Relaxed structures from a DFT study of HF adsorbed on bare β-Ga2O3(010)

They can include metastable forms and reference structures, such as a clean host or a free molecule. Learned potentials proposed many of the starting structures, and made any amorphous part.

A slab (FGa48HO72), relaxed in r2SCAN+rVV10 with the first 40 atoms held:
122
Lattice="11.595 0 0 -2.9132 11.8541 0 0 0 25" pbc="T T F"
O 1.456 0.069 5.014
O 7.253 0.069 5.014
O 1.499 3.641 5.036
O 7.296 3.641 5.036
O 4.134 3.983 5
O 9.931 3.983 5
O -1.263 7.878 5.001
O 4.535 7.878 5.001
O 1.372 8.219 5.035
O 7.17 8.219 5.035
O 1.415 11.791 5.014
O 7.213 11.791 5.014
Ga 1.415 1.8 5.404
Ga 7.213 1.8 5.404
Ga -0.049 4.481 5.366
Ga 5.748 4.481 5.366
Ga 2.92 7.38 5.366
Ga 8.718 7.38 5.366
Ga 1.456 10.06 5.404
Ga 7.253 10.06 5.404
Ga 4.34 0.983 6.488
Ga 10.137 0.983 6.488
Ga 3.006 4.064 6.47
Ga 8.803 4.064 6.47
Ga -0.135 7.796 6.471
Ga 5.663 7.796 6.471
Ga -1.469 10.877 6.488
Ga 4.329 10.877 6.488
O 0.099 5.854 6.574
O 5.896 5.854 6.574
O 2.772 6.006 6.574
O 8.57 6.006 6.574
O 0.068 2.008 6.723
O 5.866 2.008 6.723
O 2.818 2.07 6.684
O 8.616 2.07 6.684
O 0.053 9.79 6.684
O 5.85 9.79 6.684
O 2.803 9.852 6.723
O 8.6 9.852 6.723
O 4.303 0.006 8.09
O 10.084 0.009 8.091
O 1.57 3.877 8.117
O 7.357 3.885 8.134
O 4.188 4.078 8.062
O 9.981 4.073 8.052
O -1.296 7.783 8.077
O 4.482 7.778 8.057
O 1.317 7.98 8.134
O 7.109 7.979 8.136
O -1.425 11.851 8.092
O 4.378 11.852 8.096
Ga 1.338 1.904 8.241
Ga 7.121 1.906 8.24
Ga 0.015 4.912 8.177
Ga 5.803 4.93 8.198
Ga 2.858 6.931 8.201
Ga 8.677 6.953 8.186
Ga 7.34 9.953 8.248
Ga 1.542 9.948 8.255
Ga 8.801 4.032 9.535
Ga 4.331 1.008 9.606
Ga 10.123 1.042 9.587
Ga 3.012 4.026 9.558
Ga -0.1 7.832 9.602
Ga 5.643 7.833 9.552
Ga -1.448 10.839 9.608
Ga 4.331 10.832 9.604
O 0.143 1.89 9.726
O 5.946 1.883 9.736
O 2.781 2.052 9.658
O 8.558 2.071 9.677
O 0.046 5.919 9.678
O 2.836 5.934 9.722
O 5.85 5.929 9.719
O 8.616 5.938 9.711
O 0.104 9.807 9.657
O 5.891 9.793 9.671
O 8.523 9.988 9.74
O 2.718 9.982 9.754
O 10.071 3.954 11.04
O 1.556 3.846 11.091
O 4.289 3.915 11.079
O -1.384 7.932 11.072
O 4.399 7.905 11.082
O 7.166 8.021 11.149
O 4.253 0.09 11.224
O 9.996 0.082 11.179
O 7.344 3.889 11.176
Ga 8.682 6.98 11.237
O 1.304 7.98 11.171
O -1.36 11.798 11.207
O 4.436 11.78 11.216
Ga 1.344 1.862 11.31
Ga 7.122 1.853 11.31
Ga 0.042 4.94 11.259
Ga 5.787 4.958 11.325
Ga 2.829 6.923 11.332
Ga 7.339 10.014 11.323
Ga 1.506 9.974 11.363
Ga 4.4 1.455 12.434
Ga 8.789 4.028 12.371
Ga 2.933 4.129 12.4
Ga 5.729 7.739 12.403
Ga 4.275 10.421 12.437
Ga 10.226 1.345 12.464
Ga -1.517 10.448 12.473
Ga -0.183 7.73 12.573
O 0.048 5.929 12.727
O 0.055 9.658 12.683
O 0.21 1.966 12.779
O 6.021 1.951 12.793
O 8.69 2.236 12.79
O 2.854 2.295 12.774
O 8.739 5.837 12.78
O 2.965 5.856 12.79
O 5.931 6.015 12.786
O 5.822 9.575 12.757
O 2.677 9.9 12.81
O 8.416 10.122 12.82
H 9.362 6.295 13.412
F -1.52 7.739 13.855

A slab (FGa48HO72), relaxed in r2SCAN+rVV10 with the first 40 atoms held:
122
Lattice="11.595 0 0 -2.9132 11.8541 0 0 0 25" pbc="T T F"
O 1.456 0.069 5.014
O 7.253 0.069 5.014
O 1.499 3.641 5.036
O 7.296 3.641 5.036
O 4.134 3.983 5
O 9.931 3.983 5
O -1.263 7.878 5.001
O 4.535 7.878 5.001
O 1.372 8.219 5.035
O 7.17 8.219 5.035
O 1.415 11.791 5.014
O 7.213 11.791 5.014
Ga 1.415 1.8 5.404
Ga 7.213 1.8 5.404
Ga -0.049 4.481 5.366
Ga 5.748 4.481 5.366
Ga 2.92 7.38 5.366
Ga 8.718 7.38 5.366
Ga 1.456 10.06 5.404
Ga 7.253 10.06 5.404
Ga 4.34 0.983 6.488
Ga 10.137 0.983 6.488
Ga 3.006 4.064 6.47
Ga 8.803 4.064 6.47
Ga -0.135 7.796 6.471
Ga 5.663 7.796 6.471
Ga -1.469 10.877 6.488
Ga 4.329 10.877 6.488
O 0.099 5.854 6.574
O 5.896 5.854 6.574
O 2.772 6.006 6.574
O 8.57 6.006 6.574
O 0.068 2.008 6.723
O 5.866 2.008 6.723
O 2.818 2.07 6.684
O 8.616 2.07 6.684
O 0.053 9.79 6.684
O 5.85 9.79 6.684
O 2.803 9.852 6.723
O 8.6 9.852 6.723
O 4.296 0.016 8.113
O 7.296 0.004 8.07
O 1.558 3.881 8.125
O 7.338 3.884 8.134
O 4.178 4.096 8.056
O 9.972 4.064 8.058
O -1.32 7.787 8.052
O 4.489 7.797 8.077
O 1.298 7.982 8.116
O 7.114 7.987 8.128
O -1.422 11.841 8.096
O 7.178 11.852 8.089
Ga 7.123 1.912 8.246
Ga -0.002 4.906 8.189
Ga 5.793 4.946 8.209
Ga 8.661 6.933 8.189
Ga 2.862 6.953 8.192
Ga 1.532 9.964 8.222
Ga 7.342 9.956 8.244
Ga 1.335 1.899 8.257
Ga 2.987 4.039 9.547
Ga -0.138 7.801 9.535
Ga 10.126 1.002 9.609
Ga 8.787 3.996 9.555
Ga 5.693 7.862 9.554
Ga -1.466 10.854 9.62
Ga 4.317 10.863 9.569
Ga 4.315 1.017 9.667
O 5.964 1.809 9.738
O 8.572 2.029 9.654
O 2.767 2.054 9.654
O 0.041 5.908 9.705
O 8.619 5.913 9.688
O 2.855 5.975 9.719
O 5.811 5.971 9.732
O 0.084 9.788 9.663
O 5.874 9.797 9.671
O 2.724 9.942 9.723
O 8.517 9.992 9.747
O 0.155 1.835 9.752
O 4.252 3.966 11.003
O -1.393 7.899 11.047
O 7.315 3.846 11.075
O 1.518 3.863 11.103
O 10.053 3.916 11.076
O 1.36 7.984 11.117
O 7.171 7.988 11.109
O 4.248 0.015 11.229
O 9.998 0.044 11.225
O 4.357 8.106 11.247
Ga 1.427 9.973 11.214
O -1.349 11.776 11.239
Ga -0.005 4.923 11.313
Ga 5.792 4.902 11.298
Ga 2.884 6.897 11.341
Ga 8.69 6.869 11.287
O 4.372 11.649 11.255
Ga 7.038 1.822 11.366
Ga 1.353 1.874 11.361
Ga 7.403 9.983 11.363
Ga 4.34 10.061 12.19
Ga 10.146 1.424 12.431
Ga 2.97 4.074 12.375
Ga 8.69 4.1 12.38
Ga -0.068 7.699 12.376
Ga 5.85 7.67 12.45
Ga -1.468 10.469 12.506
Ga 4.332 1.171 12.736
O 5.857 2.064 12.709
O 2.835 2.255 12.694
O 8.588 2.258 12.74
O 0.045 9.534 12.728
O 0.163 1.924 12.793
O 2.888 5.814 12.778
O 8.642 5.838 12.768
O 5.783 5.945 12.775
O -0.011 5.979 12.782
O 2.646 9.836 12.797
O 8.524 9.901 12.829
O 5.905 9.493 12.858
H 2.258 10.488 13.435
F 1.302 11.755 14.015

A slab (FGa48HO72), relaxed in r2SCAN+rVV10 with the first 40 atoms held:
122
Lattice="11.595 0 0 -2.9132 11.8541 0 0 0 25" pbc="T T F"
O 1.456 0.069 5.014
O 7.253 0.069 5.014
O 1.499 3.641 5.036
O 7.296 3.641 5.036
O 4.134 3.983 5
O 9.931 3.983 5
O -1.263 7.878 5.001
O 4.535 7.878 5.001
O 1.372 8.219 5.035
O 7.17 8.219 5.035
O 1.415 11.791 5.014
O 7.213 11.791 5.014
Ga 1.415 1.8 5.404
Ga 7.213 1.8 5.404
Ga -0.049 4.481 5.366
Ga 5.748 4.481 5.366
Ga 2.92 7.38 5.366
Ga 8.718 7.38 5.366
Ga 1.456 10.06 5.404
Ga 7.253 10.06 5.404
Ga 4.34 0.983 6.488
Ga 10.137 0.983 6.488
Ga 3.006 4.064 6.47
Ga 8.803 4.064 6.47
Ga -0.135 7.796 6.471
Ga 5.663 7.796 6.471
Ga -1.469 10.877 6.488
Ga 4.329 10.877 6.488
O 0.099 5.854 6.574
O 5.896 5.854 6.574
O 2.772 6.006 6.574
O 8.57 6.006 6.574
O 0.068 2.008 6.723
O 5.866 2.008 6.723
O 2.818 2.07 6.684
O 8.616 2.07 6.684
O 0.053 9.79 6.684
O 5.85 9.79 6.684
O 2.803 9.852 6.723
O 8.6 9.852 6.723
O 1.494 0.008 8.081
O 4.299 0.001 8.077
O 7.29 0.011 8.086
O 10.082 0.004 8.075
O 1.563 3.882 8.13
O 7.35 3.885 8.13
O 4.168 4.073 8.089
O 9.972 4.071 8.083
O -1.315 7.782 8.063
O 4.498 7.792 8.062
O 1.31 7.97 8.116
O 7.123 7.975 8.14
Ga 1.341 1.923 8.227
Ga 7.123 1.914 8.24
Ga 0.01 4.912 8.195
Ga 5.785 4.924 8.204
Ga 2.876 6.942 8.19
Ga 8.67 6.917 8.206
Ga 1.546 9.945 8.241
Ga 7.343 9.948 8.246
Ga -0.121 7.83 9.55
Ga 4.341 1.004 9.585
Ga 10.142 1.01 9.573
O 2.784 2.043 9.648
Ga 3.008 4.046 9.633
Ga 8.766 4.018 9.565
Ga 5.683 7.841 9.562
O 0.107 9.8 9.638
Ga -1.442 10.833 9.581
Ga 4.351 10.854 9.598
O 0.168 1.867 9.738
O 5.941 1.887 9.735
O 8.577 2.069 9.676
O -0.008 5.908 9.719
O 2.818 5.948 9.701
O 5.825 5.924 9.722
O 8.659 5.917 9.739
O 5.914 9.838 9.67
O 2.746 9.984 9.719
O 8.505 10.052 9.745
O 1.495 3.85 11.099
O 7.271 3.887 11.123
O -1.385 7.98 11.062
O 1.368 8.009 11.089
O 4.425 7.955 11.061
O 7.161 8.038 11.092
O 4.264 0.046 11.177
Ga 1.477 1.824 11.23
O 10.077 3.78 11.206
O 4.182 3.936 11.184
O -1.346 11.754 11.201
O 4.474 11.814 11.203
O 10.084 0.229 11.258
Ga 7.098 1.892 11.332
Ga -0.017 4.934 11.316
Ga 5.691 4.962 11.342
Ga 2.901 6.921 11.301
Ga 8.676 6.97 11.307
Ga 1.58 9.981 11.317
Ga 7.337 10.068 11.345
Ga 10.143 1.806 12.218
Ga 4.401 1.409 12.407
Ga 8.604 4.211 12.447
Ga -0.027 7.738 12.379
Ga 5.764 7.761 12.383
Ga -1.489 10.384 12.413
Ga 4.308 10.474 12.444
O 2.822 2.151 12.627
Ga 2.693 4.143 12.609
O 5.853 9.614 12.734
O 0.245 1.89 12.787
O 6.007 1.886 12.819
O 2.941 5.921 12.765
O 8.724 5.932 12.782
O -0.009 6.013 12.753
O 5.882 6.037 12.784
O 0.066 9.569 12.76
O 2.703 9.937 12.791
O 8.487 9.913 12.782
O 8.585 2.393 12.87
H 0.61 2.633 13.376
F 1.408 3.813 13.909

A slab (FGa48HO72), relaxed in r2SCAN+rVV10 with the first 40 atoms held:
122
Lattice="11.595 0 0 -2.9132 11.8541 0 0 0 25" pbc="T T F"
O 1.456 0.069 5.014
O 7.253 0.069 5.014
O 1.499 3.641 5.036
O 7.296 3.641 5.036
O 4.134 3.983 5
O 9.931 3.983 5
O -1.263 7.878 5.001
O 4.535 7.878 5.001
O 1.372 8.219 5.035
O 7.17 8.219 5.035
O 1.415 11.791 5.014
O 7.213 11.791 5.014
Ga 1.415 1.8 5.404
Ga 7.213 1.8 5.404
Ga -0.049 4.481 5.366
Ga 5.748 4.481 5.366
Ga 2.92 7.38 5.366
Ga 8.718 7.38 5.366
Ga 1.456 10.06 5.404
Ga 7.253 10.06 5.404
Ga 4.34 0.983 6.488
Ga 10.137 0.983 6.488
Ga 3.006 4.064 6.47
Ga 8.803 4.064 6.47
Ga -0.135 7.796 6.471
Ga 5.663 7.796 6.471
Ga -1.469 10.877 6.488
Ga 4.329 10.877 6.488
O 0.099 5.854 6.574
O 5.896 5.854 6.574
O 2.772 6.006 6.574
O 8.57 6.006 6.574
O 0.068 2.008 6.723
O 5.866 2.008 6.723
O 2.818 2.07 6.684
O 8.616 2.07 6.684
O 0.053 9.79 6.684
O 5.85 9.79 6.684
O 2.803 9.852 6.723
O 8.6 9.852 6.723
O 1.494 0.008 8.089
O 4.282 0.009 8.09
O 7.291 0 8.089
O 1.56 3.881 8.141
O 7.354 3.878 8.132
O 4.192 4.071 8.051
O 9.964 4.071 8.079
O -1.316 7.792 8.055
O 4.481 7.782 8.063
O 1.308 7.985 8.129
O 7.103 7.974 8.124
O 7.189 11.852 8.08
Ga 1.331 1.916 8.227
Ga 7.137 1.913 8.249
Ga -0.014 4.916 8.198
Ga 5.815 4.924 8.2
Ga 2.858 6.94 8.195
Ga 8.663 6.934 8.193
Ga 7.338 9.942 8.24
Ga 1.544 9.954 8.242
Ga 3.032 4.041 9.54
Ga 4.338 1.009 9.603
Ga 10.122 1.033 9.568
O 8.576 2.045 9.639
Ga 8.777 4.02 9.621
Ga -0.143 7.841 9.553
Ga 5.662 7.821 9.557
Ga -1.461 10.846 9.595
Ga 4.351 10.858 9.609
O 0.158 1.859 9.739
O 5.945 1.863 9.745
O 2.776 2.063 9.679
O 0.036 5.936 9.705
O 2.82 5.931 9.712
O 5.83 5.916 9.723
O 8.638 5.933 9.702
O 0.095 9.813 9.668
O 5.901 9.801 9.668
O 2.723 10.015 9.735
O 8.531 9.972 9.726
O 4.263 3.937 11.074
O 7.359 3.855 11.148
O 10.079 3.888 11.077
O 4.393 7.947 11.073
O -1.41 7.955 11.074
O 1.356 8.011 11.106
O 7.146 7.984 11.113
O 10.067 0.044 11.165
O 4.192 0.075 11.218
Ga 1.393 1.868 11.242
O 1.466 3.84 11.168
O -1.39 11.792 11.224
O 4.434 11.779 11.232
Ga 5.849 4.923 11.336
Ga -0.037 4.971 11.309
Ga 2.875 6.917 11.312
Ga 8.673 6.884 11.31
Ga 1.545 9.991 11.318
Ga 7.335 9.951 11.302
Ga 7.082 1.901 11.364
Ga 10.026 1.333 12.411
Ga 4.325 1.422 12.447
Ga 2.924 4.15 12.377
Ga -0.054 7.746 12.386
Ga 5.742 7.712 12.396
Ga -1.528 10.386 12.411
Ga 4.278 10.39 12.421
Ga 8.936 4.096 12.603
O 8.515 2.167 12.686
O 2.768 2.284 12.742
O 0.134 1.771 12.814
O 5.909 1.98 12.811
O 2.832 5.87 12.785
O 8.603 5.855 12.76
O -0.011 6.026 12.77
O 5.727 5.989 12.792
O 0.027 9.582 12.76
O 5.826 9.555 12.759
O 2.656 9.926 12.799
O 8.438 9.963 12.797
H 0.022 2.594 13.345
F 10.283 3.663 13.811

A slab (FGa48HO72), relaxed in r2SCAN+rVV10 with the first 40 atoms held:
122
Lattice="11.595 0 0 -2.9132 11.8541 0 0 0 25" pbc="T T F"
O 1.456 0.069 5.014
O 7.253 0.069 5.014
O 1.499 3.641 5.036
O 7.296 3.641 5.036
O 4.134 3.983 5
O 9.931 3.983 5
O -1.263 7.878 5.001
O 4.535 7.878 5.001
O 1.372 8.219 5.035
O 7.17 8.219 5.035
O 1.415 11.791 5.014
O 7.213 11.791 5.014
Ga 1.415 1.8 5.404
Ga 7.213 1.8 5.404
Ga -0.049 4.481 5.366
Ga 5.748 4.481 5.366
Ga 2.92 7.38 5.366
Ga 8.718 7.38 5.366
Ga 1.456 10.06 5.404
Ga 7.253 10.06 5.404
Ga 4.34 0.983 6.488
Ga 10.137 0.983 6.488
Ga 3.006 4.064 6.47
Ga 8.803 4.064 6.47
Ga -0.135 7.796 6.471
Ga 5.663 7.796 6.471
Ga -1.469 10.877 6.488
Ga 4.329 10.877 6.488
O 0.099 5.854 6.574
O 5.896 5.854 6.574
O 2.772 6.006 6.574
O 8.57 6.006 6.574
O 0.068 2.008 6.723
O 5.866 2.008 6.723
O 2.818 2.07 6.684
O 8.616 2.07 6.684
O 0.053 9.79 6.684
O 5.85 9.79 6.684
O 2.803 9.852 6.723
O 8.6 9.852 6.723
O 9.998 4.054 8.04
O 4.482 7.779 8.045
O 4.3 0.023 8.108
O 7.285 0.014 8.082
O 10.085 0.008 8.096
O 1.575 3.877 8.11
O 4.203 4.08 8.05
O -1.322 7.777 8.052
O 1.299 7.977 8.105
O 7.128 7.986 8.148
O -1.421 11.84 8.114
Ga 1.333 1.892 8.246
Ga 7.106 1.908 8.238
O 7.355 3.872 8.154
Ga 0.024 4.909 8.18
Ga 5.81 4.944 8.203
Ga 2.855 6.95 8.184
Ga 8.663 6.924 8.205
Ga 1.528 9.964 8.242
Ga 7.359 9.959 8.278
Ga 3.01 4.037 9.53
Ga 8.84 3.998 9.519
Ga -0.128 7.822 9.532
Ga 5.654 7.878 9.531
Ga 4.3 1.021 9.643
Ga 10.122 0.987 9.622
O 5.879 9.795 9.611
Ga 4.343 10.829 9.57
O 0.122 1.884 9.73
O 8.557 2.049 9.693
O 2.77 2.078 9.655
O 0.023 5.904 9.69
O 2.859 5.949 9.697
O 8.606 5.885 9.709
O 5.868 5.974 9.71
O 0.107 9.794 9.657
O 2.74 9.957 9.715
Ga -1.418 10.869 9.675
O 5.93 1.856 9.752
O 8.539 10.051 9.79
O 4.258 3.984 11.037
O -1.378 7.862 11.025
O 1.49 3.895 11.084
O 10.02 3.904 11.079
O 1.383 7.953 11.069
O 4.459 7.967 11.101
O 1.61 0.028 11.245
O 4.28 0.017 11.211
O 7.193 3.788 11.233
O 7.271 8.059 11.194
O 4.438 11.773 11.202
O 10.024 0.062 11.255
Ga 7.096 1.822 11.271
Ga 1.272 1.937 11.33
Ga -0.039 4.952 11.303
Ga 5.761 5 11.301
Ga 2.921 6.925 11.302
Ga 8.708 6.865 11.311
Ga 1.577 9.921 11.318
Ga 7.583 10.014 11.487
Ga 2.92 4.168 12.347
Ga 8.672 4.101 12.381
Ga -0.05 7.714 12.352
Ga 5.836 7.756 12.398
Ga 4.37 10.347 12.37
Ga 10.123 1.433 12.456
Ga 4.001 1.048 12.678
O 2.794 2.377 12.721
O 0.102 9.514 12.659
Ga -1.253 10.729 12.716
O 5.777 1.632 12.845
O 0.114 2.033 12.79
O 8.527 2.24 12.783
O 8.659 5.823 12.791
O 2.896 5.886 12.778
O -0.014 5.989 12.777
O 5.818 6.024 12.79
O 5.945 9.595 12.792
O 2.753 9.879 12.765
O 8.7 10.125 12.936
H 6.056 2.147 13.609
F -0.014 11.837 13.778
